Relaxed point defects in B4C (Cm)

Each is one defect in a periodic cell, named by the atoms that it adds and removes. Nearby atoms may have rearranged, and its site needn't be the most stable one. Unless it was free, the lattice is the bulk crystal's, which may come from another functional.

Cr in place of one B atom (B95C24Cr, charge +2, atomic moments summing to 1 μB), loosely relaxed in r2SCAN:
120
Lattice="-4.8624 0 8.8413 -8.7532 -5.5942 -0.0008 8.7532 -5.5942 0.0008" pbc="T T T"
B 0.84 -9.72 0.507
B -3.467 -6.967 0.498
B 0.881 -7.026 0.521
B 5.237 -6.96 0.526
B -3.466 -4.229 0.496
B 0.878 -4.166 0.52
B 5.242 -4.234 0.524
B 0.843 -1.472 0.508
B -2.006 -9.296 1.339
B -1.961 -7.503 1.329
B -6.466 -6.499 1.338
B -6.467 -4.699 1.336
B 2.382 -4.697 1.35
B -1.958 -3.688 1.327
B -2.006 -1.899 1.337
B -0.59 -10.277 1.428
B -0.558 -6.502 1.428
B 2.381 -6.499 1.354
B -0.558 -4.69 1.425
B -0.59 -0.914 1.428
B -4.901 -7.499 1.452
B 3.8 -7.491 1.453
B -4.903 -3.696 1.455
B 3.801 -3.704 1.452
B 0.89 -9.739 2.273
B -3.356 -6.991 2.283
B 0.945 -7.015 2.273
B 5.328 -6.962 2.277
B -3.347 -4.206 2.28
B 0.944 -4.176 2.272
B 5.328 -4.232 2.277
B 0.891 -1.452 2.273
Cr -4.936 -5.595 2.52
B -2.531 -8.413 2.808
B -7.031 -5.596 2.81
B 1.821 -5.595 2.796
B -2.529 -2.78 2.807
B -4.329 -8.413 2.946
B -8.78 -5.599 2.918
B 0.025 -5.596 2.907
B -4.332 -2.784 2.946
C 1.075 -8.39 3.099
C -3.192 -5.596 3.087
C 5.442 -5.598 3.104
C 1.074 -2.803 3.097
B -0.258 -8.374 3.604
B 4.1 -5.595 3.597
B -0.258 -2.817 3.605
C -1.601 -8.394 4.095
C -5.98 -5.595 4.081
C 2.761 -5.594 4.088
C -1.601 -2.796 4.096
C -5.071 -8.39 4.403
C -9.473 -5.594 4.404
B -2.431 -5.597 4.439
C -0.696 -5.592 4.4
B 6.31 -5.596 4.431
B -6.803 -2.8 4.414
C -5.069 -2.798 4.403
B 1.95 -2.799 4.415
B -5.916 -6.952 4.915
B 2.814 -6.954 4.947
B -5.909 -4.238 4.914
B 2.817 -4.236 4.947
B -1.566 -9.753 4.954
B -1.558 -7.036 4.954
B -1.556 -4.157 4.955
B -1.563 -1.438 4.953
B -4.43 -9.293 5.771
B -7.377 -7.471 5.837
B -4.425 -7.486 5.757
B 1.371 -7.49 5.846
B -8.807 -6.497 5.765
B -0.048 -6.497 5.766
B -8.806 -4.697 5.763
B -0.047 -4.696 5.768
B -7.376 -3.719 5.838
B -4.424 -3.706 5.761
B 1.373 -3.701 5.85
B -4.431 -1.9 5.768
B -3.008 -10.278 5.859
B -3.009 -6.506 5.852
B -3.01 -4.685 5.851
B -3.009 -0.911 5.862
B -1.488 -9.767 6.699
B -5.863 -6.961 6.68
B -1.486 -7.018 6.697
B 2.881 -6.973 6.692
B -5.862 -4.23 6.679
B -1.487 -4.174 6.698
B 2.886 -4.217 6.691
B -1.487 -1.424 6.698
B -4.997 -8.384 7.204
B -9.363 -5.595 7.213
B -0.616 -5.597 7.214
B -4.998 -2.805 7.204
B -6.786 -8.387 7.311
B -11.159 -5.596 7.323
B -2.411 -5.597 7.325
B -6.786 -2.806 7.311
C -1.355 -8.396 7.524
C -5.717 -5.595 7.51
C 3.007 -5.594 7.517
C -1.359 -2.794 7.525
B -2.712 -8.371 7.957
B -7.063 -5.597 7.962
B 1.658 -5.598 7.977
B -2.715 -2.821 7.958
C -4.043 -8.379 8.491
C -8.399 -5.597 8.498
C 0.326 -5.599 8.512
C -4.047 -2.811 8.49
C -7.508 -8.393 8.803
C -11.916 -5.594 8.8
B -4.856 -5.598 8.833
C -3.122 -5.596 8.816
B 3.876 -5.597 8.827
B -9.24 -2.803 8.83
C -7.507 -2.799 8.803
B -0.487 -2.798 8.832

Cr in place of one B atom (B95C24Cr, charge +4, atomic moments summing to 0.9 μB), loosely relaxed in r2SCAN:
120
Lattice="-4.8624 0 8.8413 -8.7532 -5.5942 -0.0008 8.7532 -5.5942 0.0008" pbc="T T T"
C -6.92 -5.591 0.021
B 0.001 -5.594 0.005
Cr 7.145 -5.582 0.112
B 0.918 -9.846 0.496
B 0.871 -7.05 0.533
B 5.229 -6.955 0.513
B -3.496 -6.949 0.526
B -3.495 -4.241 0.525
B 5.234 -4.235 0.512
B 0.863 -4.131 0.533
B 0.914 -1.332 0.493
B -2.033 -9.302 1.319
B -1.969 -7.498 1.33
B 2.382 -6.492 1.335
B 2.38 -4.692 1.332
B -1.969 -3.693 1.333
B -2.03 -1.887 1.309
B -4.923 -7.508 1.444
B 3.803 -7.473 1.444
B -6.305 -6.457 1.359
B -0.561 -6.501 1.441
B -6.303 -4.732 1.361
B -0.562 -4.685 1.438
B -4.925 -3.678 1.447
B 3.803 -3.714 1.445
B -0.524 -10.3 1.59
B -0.528 -0.882 1.585
B -7.783 -7.011 2.299
B -3.397 -6.976 2.279
B 0.956 -7.012 2.275
B 5.305 -6.954 2.293
B -7.784 -4.174 2.299
B -3.395 -4.213 2.28
B 0.952 -4.173 2.275
B 5.304 -4.233 2.295
B -2.538 -8.414 2.812
B -6.891 -5.593 2.833
B 1.834 -5.591 2.79
B -2.537 -2.773 2.813
B -4.343 -8.397 2.914
B 0.046 -5.594 2.915
B -4.343 -2.79 2.914
B -8.665 -5.595 3.032
C 1.088 -8.389 3.085
C -3.247 -5.596 3.095
C 5.466 -5.595 3.114
C 1.082 -2.8 3.085
B -0.254 -8.388 3.573
B -4.589 -5.591 3.597
B 4.121 -5.594 3.599
B -0.258 -2.799 3.573
C -1.587 -8.402 4.095
C -5.933 -5.588 4.097
C 2.773 -5.595 4.091
C -1.59 -2.787 4.098
B -6.807 -8.373 4.406
C -5.062 -8.395 4.396
B -11.165 -5.595 4.437
B -2.385 -5.596 4.42
C -0.656 -5.593 4.415
B -6.806 -2.822 4.407
C -5.059 -2.794 4.397
C -9.425 -5.595 4.454
B 2.838 -6.975 4.913
B 2.839 -4.216 4.915
B -1.542 -9.757 4.969
B -1.552 -7.052 4.951
B -5.921 -6.949 4.953
B -5.912 -4.239 4.953
B -1.552 -4.138 4.952
B -1.542 -1.434 4.969
B -4.394 -9.291 5.76
B -4.406 -7.496 5.764
B -8.792 -6.494 5.797
B -0.049 -6.506 5.801
B -8.791 -4.701 5.795
B -0.046 -4.687 5.8
B -4.405 -3.697 5.765
B -4.394 -1.904 5.759
B -2.986 -10.284 5.869
B -7.371 -7.455 5.857
B 1.402 -7.535 5.87
B -2.994 -6.506 5.852
B -2.992 -4.681 5.851
B -7.369 -3.736 5.857
B 1.403 -3.656 5.87
B -2.987 -0.902 5.871
B -5.846 -9.765 6.659
B -1.474 -9.768 6.712
B -5.843 -6.963 6.704
B -1.511 -7.035 6.712
B -5.838 -4.229 6.702
B -1.511 -4.152 6.712
B -5.851 -1.433 6.657
B -1.474 -1.421 6.712
B 1.074 -5.616 7.02
B -4.953 -8.393 7.219
B -9.347 -5.595 7.235
C 2.7 -5.602 7.202
B -4.954 -2.8 7.214
B -6.77 -8.365 7.322
B -2.469 -5.594 7.327
B -0.71 -5.592 7.262
B -6.771 -2.832 7.322
B -11.131 -5.593 7.357
C -1.36 -8.388 7.534
C -5.722 -5.595 7.525
C -1.364 -2.802 7.537
B -2.704 -8.441 8.013
B -7.067 -5.595 7.998
B -2.71 -2.733 8.011
C -4.042 -8.45 8.538
C -8.401 -5.594 8.523
C 0.327 -5.6 8.483
C -4.051 -2.723 8.534
B -9.236 -8.384 8.836
C -7.503 -8.363 8.799
C -3.144 -5.59 8.816
B -9.235 -2.807 8.834
C -7.503 -2.826 8.799
